Relaxed structures: CuSn with Pt on 2 of 10 Cu sites and Zn on 2 of 10 Sn sites

The cell and atoms relaxed within their starting symmetry. The learned potential PET-MAD chose the sites of any additives.

The crystal (Cu8Pt2Sn8Zn2), relaxed in r2SCAN:
{"group": "P-1", "cell": {"a": 6.57, "b": 6.952, "c": 8.716, "alpha": 113.5, "beta": 90.63, "gamma": 90.03}, "sites": [["Cu", "2i", 0.0957, 0.2777, 0.5938], ["Cu", "2i", 0.1936, 0.6269, 0.2108], ["Cu", "2i", 0.3018, 0.8918, 0.7907], ["Cu", "2i", 0.389, 0.2, 0.3957], ["Pt", "1a", 0, 0, 0], ["Pt", "1e", 0.5, 0.5, 0], ["Sn", "2i", 0.1412, 0.6051, 0.8963], ["Sn", "2i", 0.2433, 0.5842, 0.499], ["Sn", "2i", 0.3485, 0.2101, 0.099], ["Sn", "2i", 0.4488, 0.1791, 0.693], ["Zn", "2i", 0.0397, 0.9956, 0.3]]}
